Relaxed structures: Cu(001) on Ta2C(0001) (anti-CdI2 structure)

The metal film is strained to fit the substrate, and the learned potential PET-MAD placed it. DFT then relaxed the substrate's upper half and the film's two nearest planes, with the rest of the film rigid.

The substrate's slab alone (24 C and 48 Ta atoms), relaxed in r2SCAN+rVV10:
72
Lattice="0 -10.7485 0 9.3085 -5.3742 0 0 0 25.9487" pbc="T T F"
Ta 6.207 -12.541 5.5
Ta 1.553 -9.854 5.5
Ta 4.656 -9.854 5.5
Ta 7.758 -9.854 5.5
Ta 0.001 -7.166 5.5
Ta 3.104 -7.166 5.5
Ta 6.207 -7.166 5.5
Ta 1.553 -4.479 5.5
Ta 4.656 -4.479 5.5
Ta 7.758 -4.479 5.5
Ta 0.001 -1.792 5.5
Ta 3.104 -1.792 5.5
C 7.758 -13.436 6.71
C 3.104 -10.749 6.71
C 6.206 -10.749 6.71
C 1.552 -8.062 6.71
C 4.655 -8.062 6.71
C 7.758 -8.062 6.71
C 0.001 -5.375 6.71
C 3.104 -5.375 6.71
C 6.206 -5.375 6.71
C 1.552 -2.688 6.71
C 4.655 -2.688 6.71
C 0.001 0 6.71
Ta 4.654 -11.644 7.956
Ta 7.757 -11.644 7.956
Ta 0 -8.957 7.956
Ta 3.103 -8.957 7.956
Ta 6.206 -8.957 7.956
Ta 1.551 -6.27 7.956
Ta 4.654 -6.27 7.956
Ta 7.757 -6.27 7.956
Ta 0 -3.583 7.956
Ta 3.103 -3.583 7.956
Ta 6.206 -3.583 7.956
Ta 1.551 -0.896 7.956
Ta 7.758 -15.226 10.431
Ta 3.104 -12.539 10.431
Ta 6.207 -12.539 10.431
Ta 1.553 -9.852 10.431
Ta 4.656 -9.852 10.431
Ta 7.758 -9.852 10.431
Ta 0.002 -7.165 10.431
Ta 3.104 -7.165 10.431
Ta 6.207 -7.165 10.431
Ta 1.553 -4.478 10.431
Ta 4.656 -4.478 10.431
Ta 0.002 -1.791 10.431
C 4.656 -13.435 11.674
C 7.758 -13.435 11.674
C 0.001 -10.748 11.674
C 3.104 -10.748 11.674
C 6.207 -10.748 11.674
C 1.553 -8.061 11.674
C 4.656 -8.061 11.674
C 7.758 -8.061 11.674
C 0.001 -5.374 11.674
C 3.104 -5.374 11.674
C 6.207 -5.374 11.674
C 1.553 -2.687 11.674
Ta 6.207 -14.331 12.885
Ta 1.553 -11.644 12.885
Ta 4.656 -11.643 12.885
Ta 7.758 -11.643 12.885
Ta 0.001 -8.956 12.885
Ta 3.104 -8.956 12.885
Ta 6.207 -8.956 12.885
Ta 1.553 -6.269 12.885
Ta 4.656 -6.269 12.885
Ta 7.758 -6.269 12.885
Ta 0.001 -3.582 12.885
Ta 3.104 -3.582 12.885

The strained film alone (60 Cu atoms), relaxed in r2SCAN+rVV10:
60
Lattice="0 -10.7485 0 9.3085 -5.3742 0 0 0 25.9487" pbc="T T F"
Cu 7.342 -14.865 15.266
Cu 5.481 -13.074 15.266
Cu 9.204 -13.074 15.266
Cu 3.619 -11.282 15.266
Cu 7.342 -11.282 15.266
Cu 1.757 -9.491 15.266
Cu 5.481 -9.491 15.266
Cu 9.204 -9.491 15.266
Cu 3.619 -7.699 15.266
Cu 7.342 -7.699 15.266
Cu 1.757 -5.908 15.266
Cu 5.481 -5.908 15.266
Cu 9.204 -5.908 15.266
Cu 3.619 -4.117 15.266
Cu 1.757 -2.325 15.266
Cu 9.204 -14.865 16.931
Cu 7.343 -13.074 16.931
Cu 1.758 -11.282 16.931
Cu 5.481 -11.282 16.931
Cu 9.204 -11.282 16.931
Cu 3.619 -9.491 16.931
Cu 7.343 -9.491 16.931
Cu 1.758 -7.699 16.931
Cu 5.481 -7.699 16.931
Cu 9.204 -7.699 16.931
Cu 3.619 -5.908 16.931
Cu 7.343 -5.908 16.931
Cu 1.758 -4.116 16.931
Cu 5.481 -4.117 16.931
Cu 3.619 -2.325 16.931
Cu 7.344 -14.864 18.66
Cu 5.482 -13.073 18.66
Cu 9.205 -13.073 18.66
Cu 3.62 -11.281 18.66
Cu 7.344 -11.281 18.66
Cu 1.759 -9.49 18.66
Cu 5.482 -9.49 18.66
Cu 9.205 -9.49 18.66
Cu 3.62 -7.699 18.66
Cu 7.344 -7.699 18.66
Cu 1.759 -5.907 18.66
Cu 5.482 -5.907 18.66
Cu 9.205 -5.907 18.66
Cu 3.62 -4.116 18.66
Cu 1.759 -2.324 18.66
Cu 9.205 -14.864 20.44
Cu 7.344 -13.073 20.44
Cu 1.759 -11.281 20.44
Cu 5.482 -11.281 20.44
Cu 9.205 -11.281 20.44
Cu 3.62 -9.49 20.44
Cu 7.344 -9.49 20.44
Cu 1.759 -7.698 20.44
Cu 5.482 -7.699 20.44
Cu 9.205 -7.699 20.44
Cu 3.62 -5.907 20.44
Cu 7.344 -5.907 20.44
Cu 1.759 -4.116 20.44
Cu 5.482 -4.116 20.44
Cu 3.62 -2.324 20.44
